Relaxed surfaces of V2O5 (P4/n)

Miller indices refer to the conventional cell with roughly a = 6.3 Å, c = 4.2 Å. A slab's termination, or an adsorbate's site, needn't be the most stable one. Unless it was free, the lattice is the bulk crystal's, which may come from another functional.

A (101) slab (30 O and 12 V atoms), relaxed in r2SCAN:
42
Lattice="6.3282 0 0 0 7.7183 0 0 0 26.7908" pbc="T T F"
O 1.593 5.525 7.127
O 1.536 1.064 8.214
V 1.556 5.362 8.681
O 1.461 3.668 9.033
O 6.285 6.059 9.227
O 3.188 5.933 9.286
V 1.599 1.906 9.525
O 3.442 2.166 9.708
O 6.122 1.926 10.04
V 4.758 5.882 10.1
V 4.726 2.547 10.736
O 4.864 4.289 10.847
O 1.797 0.56 10.884
O 4.741 6.945 11.294
O 1.627 3.324 11.883
O 4.469 1.927 12.277
O 1.355 5.939 12.312
V 1.577 7.637 12.426
V 1.586 4.282 13.139
O 0.2 0.625 13.167
O 2.949 0.204 13.399
O 3.379 4.726 13.392
O 6.128 4.305 13.623
V 4.742 0.648 13.652
V 4.751 5.012 14.365
O 1.859 3.004 14.514
O 4.973 6.71 14.479
O 4.702 1.606 14.907
O 1.587 5.703 15.497
O 1.464 0.642 15.944
O 4.531 4.371 15.907
V 1.602 2.384 16.055
V 1.57 6.766 16.691
O 0.206 3.004 16.75
O 2.887 2.764 17.083
V 4.729 3.024 17.266
O 3.14 6.716 17.505
O 0.043 6.59 17.564
O 4.867 1.262 17.758
V 4.772 7.287 18.11
O 4.792 3.867 18.577
O 4.735 7.124 19.664

A (211) slab (50 O and 20 V atoms), relaxed in r2SCAN:
70
Lattice="7.7183 0 0 -2.6588 9.6202 0 0 0 26.463" pbc="T T F"
O 2.328 2.804 6.823
O -0.482 4.135 7.242
O -1.692 8.95 7.24
O 3.984 0.616 7.672
O 4.864 3.028 7.734
V 3.154 2.279 8.033
V 6.146 3.983 8.357
O 6.665 0.599 8.589
V -2.024 9.58 8.637
O 5.534 5.613 8.846
V 4.996 0.307 9.004
O 1.791 1.192 8.981
O 3.016 3.424 9.465
O 2.086 8.334 9.504
O 0.834 5.98 9.824
O -0.832 3.29 9.857
O -2.108 8.231 9.862
O 4.458 1.405 10.182
V 5.127 6.594 10.201
O 3.475 6.483 10.452
V 1.654 6.968 10.715
V 3.179 2.627 11.014
V -0.189 2.923 11.418
O 1.475 3.198 11.479
O 0.374 8.063 11.454
O 5.889 6.029 11.6
O 7.248 1.28 11.76
O 4.11 3.561 11.9
O 2.759 1.085 12.097
O 1.73 6.044 12.337
O 3.156 8.724 12.352
O -0.862 3.91 12.613
V -0.218 9.154 12.632
O -1.919 8.893 12.854
V 6.831 0.04 13.119
V 5.817 5.278 13.344
O 4.19 6.046 13.609
V 2.49 5.784 13.831
O 5.792 1.408 13.85
O -0.884 6.214 14.111
O 0.542 8.894 14.125
O 2.172 4.234 14.366
O 0.82 1.757 14.563
O 5.4 4.039 14.703
O 4.101 8.91 14.863
O 3.455 2.121 14.984
V 5.119 2.395 15.045
O 1.897 6.876 15.009
V 1.751 2.691 15.449
V 0.617 7.97 15.748
O -1.203 8.455 16.011
O 0.472 3.913 16.281
V 4.862 8.344 16.262
O 5.762 2.029 16.606
O 4.379 6.707 16.601
O 1.437 8.958 16.639
O 1.914 1.894 16.998
O 0.185 6.605 16.959
O 3.14 4.126 17.482
V -0.066 5.011 17.459
O 4.456 9.325 17.617
V 4.296 5.358 17.826
O 5.984 4.72 17.874
V 6.502 1.335 18.106
V 1.776 3.039 18.429
O 0.067 2.29 18.729
O 0.946 4.702 18.791
O 5.412 1.184 19.221
O 3.963 5.988 19.223
O 2.602 2.515 19.64

A (121) slab (80 O and 32 V atoms), relaxed in r2SCAN:
112
Lattice="7.7183 0 0 -2.6588 9.6202 0 0 0 33.6125" pbc="T T F"
O 2.324 2.89 6.813
O -1.67 8.885 7.119
O -0.522 4.25 7.18
O 4.008 0.685 7.555
O 4.854 3.107 7.741
V 3.15 2.325 8.005
V 6.213 3.949 8.362
V -1.985 9.502 8.526
O 6.639 0.357 8.571
V 4.937 0.295 8.92
O 1.791 1.146 8.851
O 5.646 5.478 9.116
O 2.913 3.4 9.477
O 1.718 8.431 9.527
O -0.611 3.085 9.69
O -1.917 8.18 9.769
O 0.775 5.951 9.874
O 4.517 1.512 10.021
O 3.42 6.706 10.063
V 5.083 6.663 10.219
V 1.634 6.975 10.686
V 3.234 2.591 11.001
V -0.185 2.981 11.362
O 1.495 2.877 11.585
O 0.405 7.855 11.739
O 4.143 3.588 11.842
O 5.457 6.292 11.827
O 6.806 1.595 12.015
O 3.176 0.984 12.07
O -0.721 4.344 12.205
O 2.115 5.934 12.17
O 3.235 8.691 12.225
O -1.88 9.323 12.442
V -0.182 9.196 12.638
V 6.801 0.048 13.077
V 5.819 5.244 13.357
V 2.45 5.76 13.821
O 4.152 5.647 14.016
O 5.58 0.929 14.177
O -0.948 6.197 14.183
O 0.183 9.009 14.296
O 5.81 3.693 14.393
O 1.69 4.359 14.418
O 0.732 1.826 14.587
O 4.596 8.647 14.576
O 1.884 7.124 14.666
O 3.354 2.453 14.816
V 5.035 2.307 15.018
V 1.629 2.796 15.452
V 0.645 7.983 15.771
V 4.96 8.472 16.227
O -1.073 8.3 16.429
O 0.386 3.658 16.533
O 1.546 8.958 16.63
O 5.39 2.136 16.678
O 0.631 6.414 16.786
O 4.17 7.091 16.826
O 2.07 1.748 16.934
O 3.255 4.546 16.983
O 7.074 0.226 17.08
O 5.874 5.204 17.183
V -0.159 5.033 17.386
V 4.156 5.521 17.841
V 5.831 1.088 18.16
V 2.425 1.577 18.594
O 4.106 1.431 18.796
O 2.917 6.38 18.947
O 6.728 2.059 19.025
O 0.205 4.858 19.037
O 1.65 0.191 19.22
O 3.111 9.146 19.194
O 4.618 4.495 19.317
O 1.88 2.955 19.435
O -1.969 7.307 19.429
O 0.649 7.857 19.596
V 2.351 7.745 19.792
V -1.018 8.26 20.256
V 0.659 3.836 20.536
V 4.983 4.308 20.974
O -1.037 4.181 21.171
O 1.566 4.813 21.387
O 2.686 7.57 21.442
O -2.196 9.161 21.407
O 4.284 2.9 21.543
O 0.654 2.29 21.598
O 3.317 0.297 21.771
O -0.656 7.213 21.785
O 4.397 5.649 21.874
O 5.965 1.008 22.028
V -0.074 0.903 22.25
V 4.226 1.294 22.611
V 3.168 6.529 22.927
V -0.282 6.842 23.394
O 1.381 6.798 23.55
O 2.943 2.372 23.591
O 4.026 7.553 23.739
O -1 5.325 23.844
O 0.353 0.799 23.923
O 4.547 0.484 24.135
O 3.084 5.073 24.086
O -0.844 8.026 24.496
V 2.523 3.589 24.693
O 5.669 2.738 24.762
O 0.821 3.527 25.042
V -0.933 4.003 25.087
V -1.411 9.555 25.25
V 4.31 1.559 25.608
O 2.606 0.777 25.871
O 3.452 3.199 26.058
O -2.395 9.254 26.432
O -1.247 4.619 26.494
O 5.136 0.994 26.8

A (121) slab (50 O and 20 V atoms), relaxed in r2SCAN:
70
Lattice="7.7183 0 0 -2.6588 9.6202 0 0 0 30.8846" pbc="T T F"
O 4.607 1.985 7.115
V 4.374 2.126 8.658
O 2.8 2.881 8.947
O 4.467 0.547 9.39
O 5.663 3.148 9.436
O 0.388 4.382 9.78
O 2.988 5.423 9.801
V 2.188 4.098 10.086
V -1.083 4.005 10.564
V 4.886 0.255 11.131
O 5.76 5.334 11.148
O 6.455 0.18 11.256
O 2.58 3.509 11.648
O 1.495 8.477 11.804
O -0.681 3.015 11.894
O 4.343 1.71 11.983
O -1.931 7.955 11.961
O 0.816 5.925 12.081
V 5.107 6.593 12.347
O 3.375 6.73 12.29
V 1.677 6.977 12.878
V 3.239 2.523 13.122
V -0.213 2.928 13.648
O 1.447 2.783 13.744
O 4.142 3.538 13.938
O 5.525 6.229 13.99
O 0.426 7.832 14.031
O 3.175 0.997 14.188
O 6.747 1.596 14.331
O -0.664 4.335 14.416
O 2.09 5.9 14.414
O 3.209 8.664 14.503
O -1.91 9.266 14.682
V -0.177 9.184 14.838
V 4.164 9.602 15.345
V 5.826 5.336 15.54
V 2.448 5.754 16.046
O 4.182 5.673 16.202
O -0.938 6.274 16.381
O 5.594 0.983 16.469
O 0.181 9.039 16.471
O 5.901 3.722 16.553
O 1.756 4.321 16.696
O 0.788 1.781 16.946
O 1.846 7.107 16.854
O 4.465 8.71 16.895
O 3.483 2.535 17.141
V 5.144 2.39 17.236
V 1.692 2.795 17.763
V 0.595 7.962 18.007
V 4.883 8.345 18.538
O -1.103 8.209 18.595
O 1.456 9.013 18.804
O 0.587 3.608 18.902
O 4.202 6.983 18.924
O 5.611 2.303 18.991
O 0.776 6.462 19.08
O 2.35 1.809 19.237
O 6.194 5.138 19.628
O 4.229 9.605 19.737
V 0.045 5.063 19.754
V 6.013 1.313 20.321
V 2.742 1.22 20.799
O 4.542 0.936 21.105
O -0.717 9.515 21.084
O 6.985 2.17 21.449
O 0.463 4.771 21.494
O 2.13 2.437 21.938
V 0.556 3.192 22.226
O 0.323 3.333 23.77

A (201) slab (50 O and 20 V atoms), relaxed in r2SCAN with the first 26 atoms held:
70
Lattice="6.3282 0 0 0 10.8695 0 0 0 28.3231" pbc="T T F"
O 0.217 3.584 11.937
O 1.307 1.032 12.127
O 2.947 3.264 12.384
V 4.746 3.766 12.405
O 1.582 9.228 12.425
O 1.857 6.215 12.48
O 4.746 5.051 13.325
O 4.471 8.064 13.271
V 1.582 10.513 13.345
O 3.381 0.145 13.366
O 5.021 2.377 13.623
O 6.111 10.694 13.814
V 4.746 0.784 14.162
V 1.582 6.218 14.162
O 0.217 7.177 14.51
O 1.307 4.625 14.7
O 1.582 1.951 14.998
O 2.947 6.857 14.957
V 4.746 7.359 14.978
O 1.857 9.807 15.052
O 4.471 0.787 15.843
V 1.582 3.236 15.918
O 3.381 3.738 15.939
O 4.746 8.643 15.898
O 5.021 5.969 16.196
O 6.111 3.418 16.386
O 1.62 9.382 7.151
O 1.602 2.163 7.276
O 3.195 4.116 8.157
V 1.609 3.314 8.341
O 6.265 3.958 8.358
V 1.572 9.838 8.645
O 4.826 6.198 8.689
O 6.311 10.706 8.871
V 4.716 4.652 8.958
O 3.199 10.584 9.011
O 1.44 8.419 9.639
V 4.785 0.013 9.747
O 1.812 2.497 9.918
O 1.581 5.706 9.853
O 4.765 1.465 10.396
O 4.542 4.393 10.69
V 1.601 6.987 10.764
O 3.431 7.396 10.83
O 4.94 9.731 11.088
O 6.132 7.179 11.237
V 1.573 2.626 11.621
V 4.753 8.074 11.606
V 4.755 4.376 16.703
V 1.575 9.797 16.717
O 0.197 10.692 17.086
O 1.388 8.14 17.235
O 2.898 10.475 17.493
V 4.727 0.014 17.559
O 1.786 2.609 17.633
O 1.564 5.537 17.927
O 4.516 4.504 18.405
O 4.747 1.295 18.47
V 1.544 6.988 18.576
O 4.888 9.452 18.684
O 3.129 7.287 19.313
V 1.612 2.35 19.365
O 0.017 7.166 19.452
O 1.502 0.804 19.634
V 4.757 8.033 19.678
O 0.063 3.044 19.965
V 4.719 3.687 19.982
O 3.134 2.885 20.166
O 4.726 4.839 21.047
O 4.708 8.49 21.172

A (102) slab (50 O and 20 V atoms), relaxed in r2SCAN with the first 40 atoms held:
70
Lattice="6.3282 0 0 0 13.4056 0 0 0 29.5782" pbc="T T F"
O 1.857 6.1 11.848
O 0.217 11.693 11.975
V 4.746 8.122 12.182
O 2.947 11.173 12.157
V 4.746 11.572 12.463
O 1.307 3.522 12.748
O 5.021 9.735 12.659
V 1.582 1.685 12.944
O 3.381 2.084 13.25
V 1.582 5.135 13.225
O 6.111 1.564 13.431
O 1.582 8.596 13.538
O 4.471 7.157 13.559
O 1.857 0.125 13.933
O 4.746 12.092 13.955
O 0.217 5.718 14.061
O 2.947 5.199 14.243
V 4.746 2.148 14.268
V 4.746 5.597 14.549
O 5.021 3.76 14.745
O 1.307 10.953 14.833
V 1.582 9.116 15.029
O 3.381 9.515 15.336
V 1.582 12.566 15.311
O 6.111 8.995 15.517
O 4.471 1.182 15.645
O 1.582 2.621 15.624
O 4.746 6.118 16.041
O 1.857 7.557 16.019
O 0.217 13.149 16.147
O 2.947 12.63 16.328
V 4.746 9.579 16.353
V 4.746 13.028 16.635
O 5.021 11.191 16.831
O 1.307 4.979 16.919
V 1.582 3.142 17.115
O 3.381 3.54 17.422
V 1.582 6.591 17.396
O 6.111 3.021 17.603
O 4.471 8.613 17.731
O 1.6 13.236 7.344
V 1.611 0.125 8.88
O 6.261 0.655 9.246
O 3.192 0.911 9.173
O 1.582 7.15 9.378
O 1.818 11.943 9.69
V 4.713 0.876 10.128
O 1.255 9.484 10.708
O 4.824 2.274 10.841
V 1.581 7.642 10.854
O 3.385 8.076 11.161
V 1.568 11.075 11.164
O 6.087 7.511 11.344
O 4.543 13 11.326
O 1.589 1.131 11.471
O 4.739 0.177 18.107
O 0.241 7.202 18.234
O 1.786 1.713 18.253
V 4.76 3.639 18.414
O 2.944 6.638 18.417
V 4.747 7.072 18.724
O 1.504 12.439 18.737
O 5.073 5.229 18.87
V 1.615 0.432 19.45
O 4.51 2.771 19.888
O 4.746 7.564 20.2
O 0.067 0.653 20.332
O 3.136 0.396 20.405
V 4.717 1.183 20.698
O 4.728 1.477 22.234
